Relaxed crystal structures

CuBe2BSe4 (I-42m), relaxed in HSE06:
{"group": "I-42m", "cell": {"a": 5.236, "c": 9.921}, "sites": [["B", "2a", 0, 0, 0], ["Cu", "2b", 0, 0, 0.5], ["Be", "4d", 0, 0.5, 0.25], ["Se", "8i", 0.2238, 0.2238, 0.125]]}

CuBS2 (Pna21), relaxed in HSE06:
{"group": "Pna2_1", "cell": {"a": 5.745, "b": 7.023, "c": 5.643}, "sites": [["Cu", "4a", 0.0844, 0.626, 0.989], ["B", "4a", 0.0616, 0.1261, -0.0194], ["S", "4a", 0.0524, 0.099, 0.3275], ["S", "4a", 0.1124, 0.6504, 0.3872]]}

AgCuB2S4 (I-4), relaxed in HSE06:
{"group": "I-4", "cell": {"a": 5.257, "c": 8.799}, "sites": [["Ag", "2a", 0, 0, 0], ["B", "2b", 0, 0, 0.5], ["Cu", "2c", 0, 0.5, 0.25], ["B", "2d", 0, 0.5, 0.75], ["S", "8g", 0.3254, 0.26, 0.1307]]}

Cu3Be2B3S8 (P-4), relaxed in HSE06:
{"group": "P-4", "cell": {"a": 4.98, "c": 9.167}, "sites": [["Cu", "1a", 0, 0, 0], ["B", "1c", 0.5, 0.5, 0], ["Cu", "2g", 0, 0.5, 0.2496], ["B", "2g", 0, 0.5, 0.7537], ["Be", "1b", 0, 0, 0.5], ["Be", "1d", 0.5, 0.5, 0.5], ["S", "4h", 0.3016, 0.2469, 0.1227], ["S", "4h", 0.7255, 0.2134, 0.3735]]}

LiCuB2S4 (I-4), relaxed in HSE06:
{"group": "I-4", "cell": {"a": 5.141, "c": 8.689}, "sites": [["Li", "2a", 0, 0, 0], ["B", "2b", 0, 0, 0.5], ["Cu", "2c", 0, 0.5, 0.25], ["B", "2d", 0, 0.5, 0.75], ["S", "8g", 0.3135, 0.252, 0.1252]]}

CuAlS2 (Pna21), relaxed in HSE06:
{"group": "Pna2_1", "cell": {"a": 6.449, "b": 7.524, "c": 6.175}, "sites": [["Cu", "4a", 0.0898, 0.6249, 0], ["Al", "4a", 0.0782, 0.1256, -0.0064], ["S", "4a", 0.0729, 0.1216, 0.3612], ["S", "4a", 0.0894, 0.6287, 0.3761]]}
